Relaxed structures from a DFT study of Re on Si's site in Si (Fd-3m)

They can include metastable forms and reference structures, such as a clean host or a free molecule. Learned potentials proposed many of the starting structures, and made any amorphous part.

A periodic cell (ReSi255, charge +1, net moment 2 μB), relaxed in r2SCAN:
256
Lattice="-10.8885 10.8885 10.8885 10.8885 -10.8885 10.8885 10.8885 10.8885 -10.8885" pbc="T T T"
Si 9.526 9.528 -9.526
Si 10.887 8.166 -8.167
Si 8.165 10.888 -8.166
Si 9.526 6.805 -6.804
Si 6.804 9.528 -6.805
Si 6.805 14.969 -6.805
Si 8.164 8.166 -5.446
Si 13.609 8.166 -5.446
Si 5.444 10.888 -5.443
Si 10.887 10.888 -5.446
Si 5.447 16.327 -5.44
Si 4.088 4.088 -4.078
Si 9.527 4.084 -4.082
Si 14.971 4.083 -4.083
Si 6.805 6.806 -4.082
Si 12.248 6.804 -4.086
Si 4.082 9.528 -4.083
Si 9.525 9.527 -4.086
Si 6.804 12.25 -4.083
Si 4.082 14.968 -4.082
Si 5.442 2.721 -2.719
Si 16.33 2.723 -2.72
Si 8.165 5.444 -2.722
Si 13.605 5.442 -2.724
Si 5.441 8.166 -2.723
Si 10.884 8.163 -2.728
Si 2.721 10.889 -2.722
Si 8.163 10.884 -2.724
Si 5.444 13.609 -2.72
Si 2.726 16.331 -2.72
Si 4.083 1.362 -1.356
Si 9.526 1.362 -1.36
Si 14.97 1.36 -1.361
Si 1.36 4.084 -1.358
Si 6.805 4.084 -1.36
Si 12.248 4.08 -1.362
Si 4.083 6.805 -1.36
Si 9.526 6.805 -1.361
Si 1.361 9.528 -1.361
Si 6.801 9.527 -1.362
Si 12.248 9.527 -1.374
Si 4.081 12.249 -1.361
Si 1.359 14.972 -1.361
Si 1.359 20.415 -1.356
Si -0.002 0.001 0.002
Si 5.444 -0.001 0.002
Si 10.887 -0.001 0
Si 16.332 0.001 0
Si 2.72 2.723 0.002
Si 8.164 2.72 0
Si 13.609 2.72 0
Si 19.052 2.723 0.002
Si -0.002 5.446 0.002
Si 5.441 5.443 0
Si 10.883 5.438 -0.003
Si 16.331 5.441 0.001
Si 2.72 8.166 0
Si 8.159 8.163 -0.003
Si 13.589 8.154 -0.012
Si 0.001 10.889 0
Si 5.441 10.888 0
Si 10.875 10.868 -0.012
Si 2.722 13.611 0
Si 8.162 13.61 0.001
Si 0.001 16.334 0
Si 5.444 16.331 0.002
Si 4.082 -1.361 1.362
Si 9.526 -1.36 1.362
Si 14.971 -1.36 1.361
Si 1.36 1.361 1.362
Si 6.804 1.361 1.362
Si 12.248 1.361 1.361
Si 17.693 1.36 1.362
Si -1.362 4.083 1.361
Si 4.082 4.083 1.362
Si 9.525 4.08 1.361
Si 14.971 4.079 1.361
Si 1.361 6.805 1.362
Si 6.801 6.804 1.362
Si 12.248 6.792 1.361
Si -1.358 9.527 1.361
Si 4.081 9.527 1.361
Si 9.513 9.527 1.361
Si 1.361 12.25 1.361
Si 6.8 12.25 1.361
Si -1.359 14.973 1.361
Si 4.081 14.972 1.362
Si 1.36 17.694 1.362
Si 5.443 -2.722 2.723
Si 10.887 -2.72 2.723
Si 16.332 -2.72 2.722
Si 2.721 0 2.722
Si 8.165 0 2.723
Si 13.61 0 2.723
Si -0.001 2.723 2.723
Si 5.443 2.723 2.722
Si 10.887 2.72 2.722
Si 16.332 2.72 2.723
Si -2.721 5.442 2.727
Si 2.721 5.444 2.723
Si 8.163 5.442 2.718
Si 13.609 5.437 2.723
Si 0.001 8.166 2.723
Si 5.441 8.166 2.722
Si 10.874 8.154 2.702
Si -2.716 10.889 2.723
Si 2.721 10.889 2.723
Si 8.158 10.889 2.723
Si 0.001 13.611 2.722
Si 5.441 13.611 2.723
Si 2.721 16.333 2.722
Si 4.082 -4.083 4.083
Si 9.525 -4.08 4.084
Si 14.971 -4.079 4.084
Si 1.36 -1.361 4.083
Si 6.804 -1.361 4.083
Si 12.248 -1.36 4.084
Si -1.362 1.361 4.083
Si 4.082 1.362 4.083
Si 9.526 1.36 4.083
Si 14.971 1.36 4.084
Si 1.36 4.083 4.083
Si 6.804 4.083 4.085
Si 12.248 4.079 4.084
Si -1.359 6.804 4.084
Si 4.081 6.805 4.083
Si 9.521 6.8 4.09
Si 14.971 6.792 4.084
Si -4.071 9.527 4.084
Si 1.36 9.527 4.084
Si 6.8 9.527 4.084
Si 12.224 9.503 4.108
Si -1.358 12.25 4.084
Si 4.081 12.25 4.084
Si 9.513 12.25 4.084
Si -4.079 14.977 4.09
Si 1.361 14.972 4.083
Si 6.801 14.973 4.084
Si 5.441 -5.443 5.445
Si 10.884 -5.438 5.448
Si 16.331 -5.441 5.444
Si 8.164 -2.72 5.445
Si 13.609 -2.72 5.445
Si 5.444 0.001 5.442
Si 10.887 0.001 5.445
Si -2.722 2.72 5.445
Si 2.722 2.723 5.443
Si 8.167 2.723 5.443
Si 13.61 2.72 5.445
Si 0.001 5.443 5.445
Si 5.443 5.446 5.443
Si 10.888 5.441 5.444
Si -2.717 8.163 5.449
Si 2.722 8.166 5.445
Si 8.162 8.167 5.444
Si 0.001 10.888 5.445
Si 5.441 10.889 5.445
Si -2.72 13.61 5.444
Si 2.72 13.611 5.445
Si 8.159 13.614 5.448
Si -0.001 16.331 5.443
Si -5.432 10.868 5.458
Si 9.526 -6.805 6.806
Si 6.805 -4.084 6.805
Si 12.248 -4.08 6.807
Si 4.083 -1.362 6.801
Si 9.526 -1.362 6.806
Si 1.359 1.362 6.801
Si 6.805 1.361 6.803
Si 12.249 1.36 6.806
Si -1.363 4.084 6.805
Si 4.082 4.084 6.803
Si 9.525 4.082 6.807
Si -4.084 6.805 6.806
Si 1.359 6.805 6.806
Si 6.803 6.804 6.807
Si 12.243 6.8 6.811
Si -6.805 9.527 6.819
Si -1.359 9.527 6.807
Si 4.081 9.528 6.806
Si 9.521 9.521 6.811
Si 1.361 12.249 6.806
Si 6.801 12.25 6.807
Si -4.079 12.256 6.811
Si 10.883 -8.162 8.173
Si 8.164 -5.443 8.167
Si 13.605 -5.442 8.169
Si 5.442 -2.721 8.164
Si 10.887 -2.72 8.168
Si 2.721 0 8.159
Si 8.167 0.005 8.165
Si 0 2.721 8.164
Si 5.447 2.726 8.161
Si 10.889 2.723 8.165
Si -2.722 5.444 8.167
Si 2.726 5.446 8.165
Si 8.166 5.445 8.166
Si -5.441 8.163 8.173
Si 0.001 8.166 8.168
Si 5.443 8.168 8.165
Si 10.888 8.167 8.17
Si -8.167 10.889 8.174
Si -2.721 10.884 8.169
Si 2.721 10.889 8.167
Si 8.163 10.893 8.169
Si -0.002 13.609 8.165
Si 9.525 -9.527 9.531
Si 6.805 -6.806 9.527
Si 4.088 -4.088 9.523
Si 9.527 -4.084 9.527
Si 6.809 -1.367 9.523
Si -1.367 1.367 9.523
Si 4.083 1.362 9.515
Si 9.529 1.361 9.527
Si -4.085 4.084 9.527
Si 1.354 4.088 9.523
Si 6.805 4.084 9.527
Si -6.806 6.804 9.531
Si -1.363 6.806 9.527
Si 4.082 6.808 9.527
Si 9.525 6.804 9.529
Si -4.083 9.527 9.531
Si 1.36 9.528 9.528
Si 6.804 9.527 9.528
Si 8.168 -2.721 10.89
Si 5.456 0.02 10.876
Si 2.741 2.735 10.876
Si 8.171 2.726 10.885
Si 0 5.447 10.89
Si 5.447 5.45 10.885
Si -8.167 8.166 10.891
Si -2.722 8.166 10.891
Si 2.722 8.168 10.888
Si 8.167 8.168 10.888
Si 6.809 -4.088 12.244
Si 4.106 -1.385 12.226
Si 1.336 1.385 12.226
Si 6.817 1.362 12.249
Si -1.367 4.088 12.244
Si 4.083 4.096 12.249
Si -4.084 6.805 12.249
Si 1.359 6.81 12.249
Si 6.805 6.808 12.25
Si 5.456 -2.735 13.631
Re 2.721 0 13.611
Si -0.014 2.735 13.631
Si 5.456 2.735 13.591
Si -2.725 5.446 13.616
Si 8.167 5.446 13.606
Si 2.721 5.452 13.611
Si 4.106 1.385 14.996
Si 1.359 4.096 14.973
Si 2.741 -2.735 16.346
Si -0.014 0.02 16.346
Si 2.701 2.735 16.346
Si 1.359 1.362 17.707

A periodic cell (ReSi255, net moment 1 μB), relaxed in r2SCAN:
256
Lattice="-10.8885 10.8885 10.8885 10.8885 -10.8885 10.8885 10.8885 10.8885 -10.8885" pbc="T T T"
Si 9.527 9.528 -9.527
Si 10.889 8.168 -8.166
Si 8.165 10.888 -8.166
Si 9.529 6.808 -6.804
Si 6.804 9.527 -6.806
Si 10.889 5.445 -5.444
Si 8.164 8.165 -5.445
Si 10.887 10.888 -5.443
Si 9.528 4.084 -4.082
Si 14.97 4.084 -4.081
Si 6.803 6.804 -4.083
Si 12.248 6.807 -4.083
Si 9.524 9.527 -4.084
Si 6.801 12.25 -4.085
Si 4.082 14.972 -4.084
Si 10.889 2.722 -2.721
Si 16.33 2.723 -2.72
Si 8.166 5.445 -2.721
Si 13.607 5.446 -2.72
Si 5.442 8.165 -2.723
Si 10.886 8.167 -2.723
Si 2.721 10.888 -2.723
Si 8.159 10.887 -2.726
Si 5.442 13.611 -2.722
Si 2.723 16.334 -2.723
Si 4.083 1.36 -1.362
Si 9.529 1.361 -1.358
Si 14.97 1.361 -1.359
Si 20.412 1.362 -1.359
Si 1.36 4.082 -1.361
Si 6.803 4.083 -1.362
Si 12.248 4.083 -1.359
Si 4.081 6.804 -1.362
Si 9.526 6.806 -1.36
Si 1.36 9.528 -1.361
Si 6.802 9.526 -1.362
Si 12.242 9.532 -1.364
Si 4.082 12.249 -1.361
Si 9.516 12.25 -1.366
Si 1.36 14.973 -1.362
Si -0.002 0.001 0
Si 5.444 -0.001 0
Si 10.889 0 0.002
Si 16.33 0 0.002
Si 2.721 2.721 0
Si 8.164 2.721 0
Si 13.61 2.723 0.001
Si 0 5.444 0
Si 5.442 5.443 -0.001
Si 10.886 5.443 0.001
Si 2.72 8.166 0
Si 8.163 8.166 0
Si 13.588 8.162 -0.004
Si 0 10.889 0
Si 5.442 10.888 0
Si 10.876 10.886 -0.005
Si 2.722 13.611 0
Si 8.161 13.611 0
Si 0 16.334 -0.001
Si 4.081 -1.36 1.361
Si 9.527 -1.361 1.362
Si 14.97 -1.362 1.362
Si 1.361 1.36 1.361
Si 6.803 1.36 1.361
Si 12.249 1.362 1.362
Si 17.692 1.361 1.362
Si -1.359 4.081 1.361
Si 4.081 4.082 1.361
Si 9.524 4.082 1.361
Si 14.971 4.084 1.362
Si 1.36 6.805 1.362
Si 6.802 6.804 1.36
Si 12.242 6.802 1.366
Si -1.36 9.528 1.362
Si 4.082 9.527 1.361
Si 9.521 9.527 1.361
Si 6.802 12.249 1.362
Si 1.36 12.25 1.361
Si -1.36 14.973 1.36
Si 4.082 14.972 1.362
Si 1.361 17.695 1.361
Si 5.441 -2.72 2.723
Si 10.887 -2.723 2.723
Si 16.332 -2.723 2.722
Si 2.721 0 2.723
Si 8.165 0 2.723
Si 13.609 0 2.723
Si 0.001 2.72 2.723
Si 5.441 2.72 2.722
Si 10.887 2.723 2.722
Si 16.332 2.723 2.723
Si -2.718 5.44 2.724
Si 2.721 5.443 2.723
Si 8.159 5.44 2.721
Si 13.609 5.445 2.723
Si 0 8.166 2.723
Si 5.442 8.166 2.722
Si 10.876 8.161 2.719
Si -2.72 10.889 2.723
Si 2.721 10.889 2.723
Si 8.162 10.888 2.723
Si 0 13.611 2.722
Si 5.442 13.611 2.723
Si -2.717 16.337 2.721
Si 2.721 16.334 2.723
Si 4.081 -4.082 4.084
Si 9.524 -4.082 4.084
Si 14.971 -4.084 4.083
Si 1.361 -1.36 4.084
Si 6.804 -1.36 4.084
Si 12.249 -1.362 4.083
Si -1.362 1.36 4.084
Si 4.081 1.36 4.084
Si 9.527 1.361 4.083
Si 14.97 1.362 4.083
Si -4.082 4.082 4.084
Si 1.361 4.082 4.084
Si 6.801 4.081 4.084
Si 12.248 4.084 4.083
Si -1.36 6.804 4.085
Si 4.082 6.805 4.084
Si 9.516 6.801 4.084
Si -4.079 9.528 4.084
Si 1.36 9.527 4.084
Si 6.802 9.528 4.084
Si 12.247 9.518 4.093
Si -1.36 12.249 4.083
Si 9.521 12.249 4.084
Si 4.082 12.25 4.084
Si -4.074 14.976 4.084
Si 1.36 14.972 4.083
Si 6.802 14.973 4.085
Si 5.442 -5.443 5.446
Si 10.886 -5.443 5.444
Si 2.721 -2.721 5.445
Si 8.164 -2.721 5.445
Si 13.61 -2.723 5.444
Si 5.444 0.001 5.445
Si 10.889 0 5.443
Si 16.33 0 5.443
Si -2.722 2.721 5.445
Si 2.72 2.721 5.446
Si 8.167 2.723 5.444
Si 13.609 2.723 5.444
Si -5.444 5.443 5.444
Si 0 5.443 5.446
Si 5.442 5.444 5.445
Si 10.887 5.447 5.442
Si -2.721 8.166 5.445
Si 2.722 8.166 5.445
Si 8.161 8.166 5.445
Si 0 10.888 5.446
Si 5.442 10.889 5.446
Si -2.719 13.611 5.445
Si 2.72 13.611 5.446
Si 8.163 13.611 5.445
Si -5.434 10.886 5.45
Si 10.876 10.891 5.45
Si 9.526 -6.806 6.805
Si 6.803 -4.083 6.807
Si 12.248 -4.083 6.805
Si 4.083 -1.36 6.807
Si 9.529 -1.361 6.803
Si 14.97 -1.361 6.805
Si 1.359 1.36 6.807
Si 6.807 1.362 6.805
Si 12.249 1.361 6.805
Si -1.361 4.083 6.807
Si 4.082 4.082 6.806
Si 9.527 4.085 6.805
Si -4.084 6.806 6.805
Si 1.36 6.804 6.807
Si 6.802 6.804 6.807
Si 12.248 6.807 6.804
Si -6.8 9.532 6.809
Si -1.36 9.526 6.807
Si 4.082 9.528 6.806
Si 9.515 9.527 6.811
Si 1.36 12.249 6.806
Si -4.074 12.25 6.811
Si 6.802 12.251 6.807
Si -6.806 14.97 6.804
Si 10.886 -8.167 8.168
Si 8.166 -5.444 8.167
Si 13.607 -5.446 8.166
Si 5.444 -2.719 8.169
Si 10.889 -2.722 8.166
Si 2.721 0 8.167
Si 8.171 0.002 8.162
Si -0.002 2.72 8.169
Si 5.445 2.722 8.165
Si 10.889 2.723 8.165
Si -2.724 5.444 8.167
Si 2.723 5.443 8.168
Si 8.165 5.444 8.167
Si -5.444 8.167 8.168
Si 0 8.165 8.169
Si 5.442 8.166 8.168
Si 10.886 8.169 8.165
Si -8.167 10.888 8.166
Si -2.717 10.887 8.171
Si 2.721 10.889 8.168
Si 8.159 10.89 8.171
Si -5.445 13.608 8.165
Si 6.803 -6.803 9.529
Si 4.082 -4.081 9.529
Si 9.528 -4.084 9.527
Si 6.815 -1.361 9.523
Si 4.088 1.357 9.525
Si 9.529 1.362 9.527
Si -4.086 4.084 9.527
Si 1.36 4.081 9.529
Si 6.804 4.082 9.529
Si -6.806 6.806 9.528
Si -1.361 6.803 9.528
Si 4.082 6.805 9.529
Si 9.527 6.806 9.526
Si -9.529 9.528 9.527
Si -4.082 9.527 9.529
Si 1.361 9.527 9.529
Si 6.801 9.527 9.531
Si 8.164 -8.166 10.89
Si 5.444 -5.442 10.892
Si 8.17 -2.722 10.888
Si 5.455 0.002 10.883
Si 2.742 2.726 10.884
Si 8.167 2.722 10.889
Si -5.447 5.445 10.889
Si -0.002 5.442 10.891
Si 5.445 5.446 10.889
Si -8.168 8.167 10.888
Si -2.722 8.166 10.89
Si 2.721 8.165 10.89
Si 8.167 8.167 10.888
Si 6.814 -4.087 12.25
Si 4.083 -1.37 12.241
Si 1.359 1.37 12.241
Si 6.81 1.361 12.25
Si -1.372 4.087 12.249
Si -4.087 6.808 12.25
Si 6.807 6.806 12.25
Si 4.088 4.086 12.254
Si 1.359 6.804 12.251
Si 5.455 -2.727 13.614
Re 2.721 0 13.611
Si -0.013 2.727 13.614
Si 5.455 2.727 13.608
Si -2.729 5.448 13.613
Si 2.721 5.443 13.611
Si 4.088 -4.086 14.968
Si 4.083 1.37 14.981
Si 1.354 4.086 14.968
Si 2.742 -2.727 16.338
Si 2.7 2.726 16.338
Si 5.444 5.442 16.331
Si 1.353 1.357 17.698

A periodic cell (ReSi255, charge -1), relaxed in r2SCAN:
256
Lattice="-10.8885 10.8885 10.8885 10.8885 -10.8885 10.8885 10.8885 10.8885 -10.8885" pbc="T T T"
Si 9.527 9.528 -9.528
Si 10.89 8.169 -8.166
Si 8.165 10.888 -8.166
Si 9.529 6.808 -6.806
Si 10.887 5.444 -5.444
Si 8.165 8.166 -5.444
Si 4.077 4.087 -4.079
Si 9.525 4.082 -4.084
Si 6.803 6.803 -4.084
Si 12.247 6.805 -4.082
Si 9.526 9.526 -4.082
Si 6.801 12.249 -4.086
Si 4.083 14.972 -4.082
Si 10.887 2.722 -2.722
Si 16.332 2.722 -2.722
Si 2.722 5.448 -2.718
Si 8.166 5.445 -2.72
Si 13.61 5.44 -2.726
Si 5.443 8.166 -2.722
Si 10.89 8.169 -2.719
Si 2.721 10.888 -2.722
Si 8.161 10.889 -2.726
Si 5.443 13.611 -2.722
Si 2.72 16.329 -2.718
Si 9.529 1.36 -1.358
Si 14.97 1.362 -1.36
Si 6.803 4.082 -1.362
Si 12.247 4.084 -1.361
Si 4.081 6.808 -1.358
Si 9.528 6.807 -1.359
Si 14.966 6.801 -1.365
Si 1.359 9.528 -1.36
Si 6.805 9.526 -1.361
Si 12.248 9.527 -1.356
Si 4.083 12.249 -1.36
Si 9.522 12.245 -1.365
Si 1.361 14.969 -1.358
Si 5.443 0 -0.002
Si 10.89 0 0.003
Si 16.329 0 0.003
Si 2.721 2.722 -0.002
Si 8.165 2.722 0.001
Si 13.61 2.724 0.001
Si -0.001 5.444 0
Si 5.443 5.444 0.001
Si 10.89 5.447 0.003
Si 2.721 8.169 0.003
Si 8.168 8.169 0.003
Si 5.445 10.889 0.001
Si 2.721 13.608 0.003
Si -0.001 16.333 0.001
Si 4.081 -1.36 1.36
Si 9.527 -1.362 1.362
Si 14.969 -1.363 1.363
Si 1.361 1.36 1.36
Si 6.803 1.36 1.361
Si 12.249 1.362 1.363
Si 17.692 1.362 1.362
Si -1.359 4.08 1.362
Si 4.081 4.082 1.36
Si 9.525 4.084 1.36
Si 14.969 4.087 1.363
Si 1.359 6.806 1.362
Si 6.805 6.805 1.36
Si 12.248 6.81 1.361
Si 4.083 9.528 1.363
Si 9.531 9.527 1.361
Si 1.358 12.249 1.363
Si 6.808 12.248 1.363
Si 4.083 14.971 1.362
Si 1.361 17.695 1.361
Si 5.441 -2.72 2.723
Si 10.888 -2.725 2.722
Si 16.331 -2.725 2.723
Si 2.721 0 2.723
Si 8.165 0 2.723
Si 13.609 0 2.723
Si 0.001 2.72 2.723
Si 5.441 2.72 2.722
Si 10.888 2.724 2.723
Si 16.331 2.724 2.723
Si -2.719 5.44 2.722
Si 2.721 5.444 2.723
Si 8.161 5.44 2.723
Si 13.609 5.451 2.723
Si -0.004 8.167 2.722
Si 5.445 8.167 2.723
Si 10.885 8.164 2.724
Si 2.721 10.888 2.723
Si 8.171 10.888 2.723
Si -0.003 13.61 2.723
Si 5.445 13.61 2.722
Si -2.719 16.337 2.723
Si 2.721 16.333 2.723
Si 4.081 -4.082 4.085
Si 9.525 -4.084 4.085
Si 1.361 -1.36 4.085
Si 6.803 -1.36 4.085
Si 12.249 -1.363 4.083
Si 17.692 -1.362 4.083
Si -1.361 1.36 4.085
Si 4.081 1.36 4.085
Si 9.527 1.362 4.083
Si 14.969 1.362 4.083
Si -4.084 4.084 4.085
Si 1.361 4.082 4.085
Si 6.801 4.08 4.083
Si 12.249 4.087 4.083
Si -1.363 6.805 4.085
Si 4.083 6.806 4.083
Si 9.522 6.801 4.079
Si 1.358 9.528 4.083
Si 6.808 9.528 4.083
Si -1.366 12.249 4.083
Si 4.083 12.248 4.083
Si -4.08 14.976 4.079
Si 1.359 14.971 4.083
Si 5.443 -5.444 5.445
Si 2.721 -2.722 5.447
Si 8.165 -2.722 5.445
Si 13.61 -2.725 5.444
Si -0.001 0 5.447
Si 5.443 0 5.447
Si 10.89 0 5.442
Si 16.329 0 5.442
Si -2.723 2.722 5.445
Si 2.721 2.722 5.447
Si 8.165 2.722 5.445
Si 13.609 2.724 5.444
Si -0.001 5.444 5.445
Si 5.443 5.444 5.445
Si 10.887 5.447 5.445
Si -2.726 8.169 5.442
Si 2.721 8.169 5.442
Si 8.168 8.166 5.445
Si 13.608 8.164 5.446
Si -5.443 10.89 5.447
Si -0.004 10.889 5.444
Si 5.445 10.888 5.444
Si 10.885 10.887 5.447
Si -2.726 13.61 5.445
Si 2.721 13.608 5.442
Si -5.446 16.329 5.445
Si 6.803 -4.082 6.807
Si 12.247 -4.084 6.807
Si 4.081 -1.36 6.81
Si 9.529 -1.36 6.803
Si 14.97 -1.362 6.805
Si 1.361 1.36 6.81
Si 6.805 1.362 6.807
Si 12.249 1.362 6.805
Si -1.361 4.082 6.807
Si 4.083 4.084 6.807
Si 9.527 4.085 6.805
Si -4.086 6.807 6.804
Si 1.361 6.808 6.803
Si 6.806 6.806 6.805
Si 12.253 6.801 6.81
Si -1.363 9.526 6.807
Si 4.083 9.528 6.805
Si 9.522 9.532 6.81
Si -4.08 12.245 6.81
Si 1.359 12.249 6.805
Si 6.805 12.251 6.807
Si 4.081 14.969 6.803
Si 8.166 -5.446 8.166
Si 5.443 -2.722 8.17
Si 10.887 -2.722 8.167
Si 2.721 0 8.173
Si 8.169 -0.001 8.163
Si -0.001 2.722 8.17
Si 5.44 2.719 8.169
Si 10.887 2.722 8.167
Si -2.724 5.445 8.166
Si 2.72 5.448 8.163
Si 8.164 5.443 8.168
Si -5.448 8.169 8.164
Si -0.001 8.166 8.167
Si 5.443 8.166 8.167
Si 10.887 8.166 8.164
Si -2.719 10.889 8.171
Si 2.721 10.888 8.167
Si 8.161 10.888 8.171
Si -5.446 13.61 8.164
Si 9.525 -9.526 9.527
Si 6.803 -6.804 9.529
Si 12.247 -6.805 9.527
Si 9.524 -4.082 9.529
Si 6.808 -1.356 9.524
Si 4.083 1.361 9.532
Si 9.525 1.362 9.527
Si -4.083 4.082 9.529
Si 1.365 4.087 9.524
Si 6.803 4.082 9.529
Si -6.805 6.804 9.527
Si -1.361 6.803 9.529
Si 4.083 6.804 9.527
Si 9.527 6.806 9.526
Si -4.084 9.526 9.527
Si 1.361 9.526 9.529
Si 6.801 9.528 9.531
Si -6.807 12.248 9.524
Si 10.888 -10.889 10.887
Si 8.165 -8.167 10.889
Si 5.443 -5.441 10.889
Si 2.723 -2.724 10.887
Si 8.162 -2.722 10.889
Si -0.003 0.002 10.887
Si 5.445 -0.002 10.887
Si 10.885 0 10.889
Si -2.72 2.722 10.889
Si 2.719 2.724 10.887
Si 8.163 2.719 10.892
Si -5.445 5.444 10.889
Si -0.001 5.441 10.889
Si 5.44 5.442 10.892
Si -8.168 8.167 10.887
Si -2.723 8.166 10.889
Si 2.721 8.164 10.889
Si 8.165 8.166 10.889
Si 6.8 1.361 12.249
Si 4.083 4.079 12.25
Si 9.525 4.084 12.249
Si 6.805 6.804 12.249
Si 6.808 -4.087 12.255
Si 4.071 -1.351 12.261
Si 9.522 -1.36 12.251
Si 1.371 1.35 12.261
Si -1.366 4.087 12.255
Si -4.087 6.808 12.251
Si 1.361 6.801 12.251
Si 5.445 -2.724 13.609
Re 2.721 0 13.611
Si 8.159 0 13.611
Si -0.003 2.724 13.609
Si 5.445 2.724 13.613
Si -2.727 5.448 13.61
Si 2.721 5.438 13.611
Si 4.083 -4.079 14.973
Si 1.37 -1.351 14.962
Si 6.8 -1.362 14.973
Si -1.358 1.361 14.973
Si 4.072 1.35 14.962
Si -4.083 4.084 14.974
Si 1.359 4.079 14.973
Si 4.081 6.801 14.971
Si 5.44 -5.442 16.33
Si -2.721 2.719 16.33
Si 2.723 2.724 16.335
Si 0.002 5.442 16.33
Si 4.083 -1.362 17.69
Si 1.359 1.362 17.69
Si -1.361 4.082 17.693
Si 2.721 0 19.049
Si 0.002 2.719 19.053
Si 1.361 -1.36 20.412
